Relaxed structures from a DFT study of CH3CH(CH3)CH2CH(CH3)CH3 adsorbed on Ru(10-11)

They can include metastable forms and reference structures, such as a clean host or a free molecule. Learned potentials proposed many of the starting structures, and made any amorphous part.

A slab (C7H16Ru56), relaxed in rev-vdW-DF2 with the first 28 atoms held:
79
Lattice="9.7555 0 0 -4.8777 9.4871 0 0 0 25" pbc="T T F"
Ru 3.493 0 6
Ru 8.371 1.355 6
Ru 3.493 2.711 6
Ru -1.385 4.066 6
Ru 3.493 5.421 6
Ru -1.385 6.777 6
Ru 3.493 8.132 6
Ru 0.866 0 6.343
Ru 5.743 1.355 6.343
Ru 0.866 2.711 6.343
Ru 5.744 4.066 6.343
Ru 0.866 5.421 6.343
Ru 5.744 6.777 6.343
Ru 0.866 8.132 6.343
Ru 7.241 0 8.058
Ru 2.363 1.355 8.058
Ru 7.241 2.711 8.058
Ru 2.363 4.066 8.058
Ru -2.515 5.421 8.058
Ru 2.363 6.777 8.058
Ru -2.515 8.132 8.058
Ru 4.614 0 8.401
Ru -0.264 1.355 8.401
Ru 4.614 2.711 8.401
Ru -0.264 4.066 8.401
Ru 4.614 5.421 8.401
Ru -0.264 6.777 8.401
Ru 4.614 8.132 8.401
Ru 1.226 0.009 10.152
Ru 6.102 1.365 10.157
Ru 1.226 2.719 10.152
Ru 6.104 4.073 10.161
Ru 1.226 5.429 10.153
Ru 6.102 6.787 10.153
Ru 1.224 8.141 10.154
Ru 8.351 0.006 10.491
Ru 3.483 1.363 10.488
Ru 8.353 2.716 10.487
Ru 3.481 4.07 10.492
Ru -1.405 5.426 10.487
Ru 3.476 6.783 10.486
Ru -1.402 8.137 10.485
Ru 0.137 1.362 12.143
Ru 0.142 4.072 12.142
Ru 5.01 5.436 12.146
Ru 0.133 6.779 12.147
Ru 0.132 9.484 12.142
Ru 5.013 2.721 12.163
Ru 5.009 8.141 12.15
Ru 2.345 0.005 12.428
Ru 7.238 1.351 12.444
Ru 2.337 2.716 12.428
Ru 7.24 4.091 12.436
Ru 2.345 5.431 12.432
Ru -2.535 6.793 12.43
Ru 2.343 8.129 12.431
H 4.951 2.687 14.398
H 7.121 1.527 14.504
H 7.238 3.973 14.819
H 2.56 2.52 15.108
H -0.899 3.284 15.138
H 3.378 0.933 15.207
H 3.818 4.631 15.437
C 4.705 2.647 15.502
C 7.819 3.31 15.501
C 7.229 1.907 15.572
C 3.353 1.95 15.632
H 9.166 0.931 15.766
H 5.53 4.655 15.893
C 4.596 4.089 15.999
H 5.526 0.757 16.153
C 5.819 1.821 16.174
C 8.185 0.94 16.265
H 2.911 9.4 16.258
H -1.947 3.798 16.491
H 3.052 1.875 16.691
H 4.311 4.098 17.064
H 5.88 2.103 17.244
H 8.337 1.24 17.316

A slab (C7H16Ru56), relaxed in rev-vdW-DF2 with the first 28 atoms held:
79
Lattice="9.7555 0 0 -4.8777 9.4871 0 0 0 25" pbc="T T F"
Ru 3.493 0 6
Ru 8.371 1.355 6
Ru 3.493 2.711 6
Ru -1.385 4.066 6
Ru 3.493 5.421 6
Ru -1.385 6.777 6
Ru 3.493 8.132 6
Ru 0.866 0 6.343
Ru 5.743 1.355 6.343
Ru 0.866 2.711 6.343
Ru 5.744 4.066 6.343
Ru 0.866 5.421 6.343
Ru 5.744 6.777 6.343
Ru 0.866 8.132 6.343
Ru 7.241 0 8.058
Ru 2.363 1.355 8.058
Ru 7.241 2.711 8.058
Ru 2.363 4.066 8.058
Ru -2.515 5.421 8.058
Ru 2.363 6.777 8.058
Ru -2.515 8.132 8.058
Ru 4.614 0 8.401
Ru -0.264 1.355 8.401
Ru 4.614 2.711 8.401
Ru -0.264 4.066 8.401
Ru 4.614 5.421 8.401
Ru -0.264 6.777 8.401
Ru 4.614 8.132 8.401
Ru 1.225 0.009 10.152
Ru 6.103 1.362 10.152
Ru 1.231 2.72 10.157
Ru 6.106 4.075 10.151
Ru 1.229 5.43 10.155
Ru 6.106 6.784 10.153
Ru 1.231 8.14 10.157
Ru 8.353 0.002 10.49
Ru 3.475 1.364 10.489
Ru -1.393 2.713 10.486
Ru 3.474 4.074 10.489
Ru -1.392 5.427 10.484
Ru 3.474 6.779 10.489
Ru -1.393 8.142 10.486
Ru 5.01 0.012 12.147
Ru 0.133 1.356 12.146
Ru 5.026 2.718 12.14
Ru 0.124 4.074 12.143
Ru 5.028 5.427 12.142
Ru 0.124 6.784 12.144
Ru 5.027 8.135 12.139
Ru 7.224 1.371 12.428
Ru 7.23 4.074 12.431
Ru 2.35 5.428 12.447
Ru -2.525 6.782 12.433
Ru -2.532 9.486 12.428
Ru 2.355 2.71 12.453
Ru 2.355 8.146 12.452
H 3.069 2.802 14.431
H 3.102 7.988 14.423
H 3.079 5.459 14.455
H 1.416 2.971 15.196
H 1.436 7.937 15.181
H 5.037 4.115 15.298
H 1.489 5.414 15.321
C 2.495 2.904 15.397
C 2.518 7.957 15.386
C 2.583 5.432 15.476
H 2.696 1.965 15.935
H 2.759 8.903 15.895
C 3.032 4.125 16.145
C 2.967 6.736 16.19
C 4.553 4.037 16.288
H 4.068 6.778 16.274
H 4.85 3.072 16.727
H 4.96 4.835 16.926
H 2.576 4.099 17.153
H 1.267 6.713 17.555
C 2.365 6.8 17.599
H 2.608 7.758 18.082
H 2.744 5.995 18.245

A slab (C7H16Ru56), relaxed in rev-vdW-DF2 with the first 28 atoms held:
79
Lattice="9.7555 0 0 -4.8777 9.4871 0 0 0 25" pbc="T T F"
Ru 3.493 0 6
Ru 8.371 1.355 6
Ru 3.493 2.711 6
Ru -1.385 4.066 6
Ru 3.493 5.421 6
Ru -1.385 6.777 6
Ru 3.493 8.132 6
Ru 0.866 0 6.343
Ru 5.743 1.355 6.343
Ru 0.866 2.711 6.343
Ru 5.744 4.066 6.343
Ru 0.866 5.421 6.343
Ru 5.744 6.777 6.343
Ru 0.866 8.132 6.343
Ru 7.241 0 8.058
Ru 2.363 1.355 8.058
Ru 7.241 2.711 8.058
Ru 2.363 4.066 8.058
Ru -2.515 5.421 8.058
Ru 2.363 6.777 8.058
Ru -2.515 8.132 8.058
Ru 4.614 0 8.401
Ru -0.264 1.355 8.401
Ru 4.614 2.711 8.401
Ru -0.264 4.066 8.401
Ru 4.614 5.421 8.401
Ru -0.264 6.777 8.401
Ru 4.614 8.132 8.401
Ru 1.224 0.009 10.152
Ru 6.103 1.364 10.158
Ru 1.226 2.719 10.155
Ru 6.103 4.074 10.154
Ru 1.225 5.429 10.155
Ru 6.104 6.786 10.153
Ru 1.222 8.143 10.156
Ru 8.352 0.004 10.488
Ru 3.482 1.358 10.49
Ru 8.352 2.716 10.491
Ru 3.477 4.073 10.484
Ru -1.402 5.426 10.487
Ru 3.475 6.783 10.486
Ru -1.397 8.14 10.49
Ru 0.14 1.363 12.144
Ru 5.011 2.729 12.14
Ru 0.135 4.07 12.149
Ru 5.01 5.43 12.147
Ru 0.134 6.776 12.146
Ru 5.011 8.138 12.147
Ru 5.015 0.003 12.169
Ru 2.335 0.004 12.422
Ru 7.242 1.368 12.446
Ru 2.346 2.718 12.43
Ru 7.222 4.084 12.431
Ru 2.345 5.424 12.433
Ru -2.535 6.786 12.431
Ru 2.353 8.121 12.425
H 4.96 0.242 14.357
H 7.197 1.301 14.486
H 4.636 2.522 15.17
H 3.099 1.659 15.337
H 3.917 9.04 15.278
H -0.229 1.169 15.425
H -1.917 8.72 15.428
C 4.828 0.357 15.478
C 7.351 1.164 15.607
C 4.138 1.698 15.706
H -0.477 7.713 15.709
C 8.722 0.519 15.803
H -1.596 3.167 15.817
C -0.937 8.687 15.934
H 1.687 8.67 15.879
H 6.397 3.103 16.036
C 6.234 0.218 16.081
C 7.333 2.562 16.222
H 4.108 1.95 16.779
H 8.902 0.341 16.877
H -1.117 8.743 17.021
H 6.155 0.302 17.184
H 7.472 2.489 17.314

A slab (C7H16Ru56), relaxed in rev-vdW-DF2 with the first 28 atoms held:
79
Lattice="9.7555 0 0 -4.8777 9.4871 0 0 0 25" pbc="T T F"
Ru 3.493 0 6
Ru 8.371 1.355 6
Ru 3.493 2.711 6
Ru -1.385 4.066 6
Ru 3.493 5.421 6
Ru -1.385 6.777 6
Ru 3.493 8.132 6
Ru 0.866 0 6.343
Ru 5.743 1.355 6.343
Ru 0.866 2.711 6.343
Ru 5.744 4.066 6.343
Ru 0.866 5.421 6.343
Ru 5.744 6.777 6.343
Ru 0.866 8.132 6.343
Ru 7.241 0 8.058
Ru 2.363 1.355 8.058
Ru 7.241 2.711 8.058
Ru 2.363 4.066 8.058
Ru -2.515 5.421 8.058
Ru 2.363 6.777 8.058
Ru -2.515 8.132 8.058
Ru 4.614 0 8.401
Ru -0.264 1.355 8.401
Ru 4.614 2.711 8.401
Ru -0.264 4.066 8.401
Ru 4.614 5.421 8.401
Ru -0.264 6.777 8.401
Ru 4.614 8.132 8.401
Ru 1.229 0.009 10.151
Ru 6.109 1.365 10.159
Ru 1.229 2.718 10.151
Ru 6.109 4.074 10.156
Ru 1.225 5.43 10.151
Ru 6.103 6.784 10.151
Ru 1.23 8.142 10.158
Ru 8.35 0.009 10.493
Ru 3.488 1.361 10.483
Ru 8.35 2.713 10.492
Ru 3.485 4.077 10.485
Ru -1.402 5.423 10.489
Ru 3.475 6.786 10.489
Ru -1.393 8.134 10.485
Ru 5 0.007 12.142
Ru 0.155 1.359 12.141
Ru 5 2.721 12.142
Ru 0.15 4.068 12.139
Ru 5.011 5.436 12.146
Ru 0.133 6.775 12.144
Ru 5.027 8.14 12.138
Ru 2.354 0.008 12.431
Ru 2.355 2.717 12.431
Ru 2.348 5.417 12.427
Ru -2.53 6.794 12.427
Ru 7.233 1.363 12.459
Ru 7.233 4.086 12.451
Ru 2.353 8.127 12.454
H -1.786 4.037 14.432
H 8.164 1.229 14.468
H 1.912 8.182 14.565
H 6.405 1.521 14.842
H 3.721 8.345 14.808
H 6.291 3.911 15.152
C 7.408 1.366 15.295
C 2.743 8.307 15.315
H 0.115 2.734 15.361
C 7.367 3.91 15.378
H 2.713 7.391 15.924
H -2.153 4.811 15.967
C 7.359 0.079 16.141
C 7.821 2.628 16.074
H 0.32 9.339 16.15
C -0.424 2.659 16.321
H -0.07 1.752 16.834
H 8.171 0.142 16.89
H -0.14 3.526 16.936
C 1.142 9.46 16.876
H 7.299 2.59 17.05
H 5.811 0.872 17.476
H 1.127 8.592 17.553

A slab (C7H16Ru56), relaxed in rev-vdW-DF2 with the first 28 atoms held:
79
Lattice="9.7555 0 0 -4.8777 9.4871 0 0 0 25" pbc="T T F"
Ru 3.493 0 6
Ru 8.371 1.355 6
Ru 3.493 2.711 6
Ru -1.385 4.066 6
Ru 3.493 5.421 6
Ru -1.385 6.777 6
Ru 3.493 8.132 6
Ru 0.866 0 6.343
Ru 5.743 1.355 6.343
Ru 0.866 2.711 6.343
Ru 5.744 4.066 6.343
Ru 0.866 5.421 6.343
Ru 5.744 6.777 6.343
Ru 0.866 8.132 6.343
Ru 7.241 0 8.058
Ru 2.363 1.355 8.058
Ru 7.241 2.711 8.058
Ru 2.363 4.066 8.058
Ru -2.515 5.421 8.058
Ru 2.363 6.777 8.058
Ru -2.515 8.132 8.058
Ru 4.614 0 8.401
Ru -0.264 1.355 8.401
Ru 4.614 2.711 8.401
Ru -0.264 4.066 8.401
Ru 4.614 5.421 8.401
Ru -0.264 6.777 8.401
Ru 4.614 8.132 8.401
Ru 1.225 0.008 10.153
Ru 6.102 1.366 10.154
Ru 1.224 2.721 10.155
Ru 6.104 4.075 10.156
Ru 1.225 5.43 10.159
Ru 6.102 6.785 10.151
Ru 1.222 8.138 10.157
Ru 8.351 0.005 10.486
Ru 3.476 1.361 10.487
Ru 8.354 2.715 10.485
Ru 3.475 4.072 10.492
Ru -1.397 5.43 10.489
Ru 3.474 6.783 10.487
Ru -1.398 8.135 10.49
Ru 5.01 0.013 12.146
Ru 0.132 1.359 12.145
Ru 0.136 4.059 12.139
Ru 5.016 5.427 12.144
Ru 5.011 8.139 12.146
Ru 5.01 2.72 12.151
Ru 0.136 6.788 12.168
Ru 2.343 0.006 12.431
Ru 7.221 1.368 12.431
Ru 2.345 2.707 12.432
Ru 7.224 4.074 12.43
Ru 2.365 5.424 12.448
Ru -2.544 6.788 12.422
Ru 2.352 8.158 12.426
H 0.019 6.464 14.341
H 2.308 5.569 14.507
H -0.069 4.146 15.121
H -1.696 4.837 15.242
H 3.728 7.483 15.236
H 4.621 5.956 15.427
H -2.096 7.237 15.381
C -0.122 6.315 15.457
C -0.671 4.905 15.646
C 2.456 5.746 15.623
H -0.776 8.385 15.713
C 3.755 6.531 15.791
H 3.453 3.832 15.865
C -1.135 7.363 15.911
H 1.485 7.646 15.902
H 1.697 3.739 16.125
C 1.251 6.583 16.09
C 2.583 4.369 16.273
H -0.712 4.636 16.715
H 3.918 6.762 16.858
H -1.335 7.269 16.991
H 1.162 6.479 17.189
H 2.738 4.486 17.359
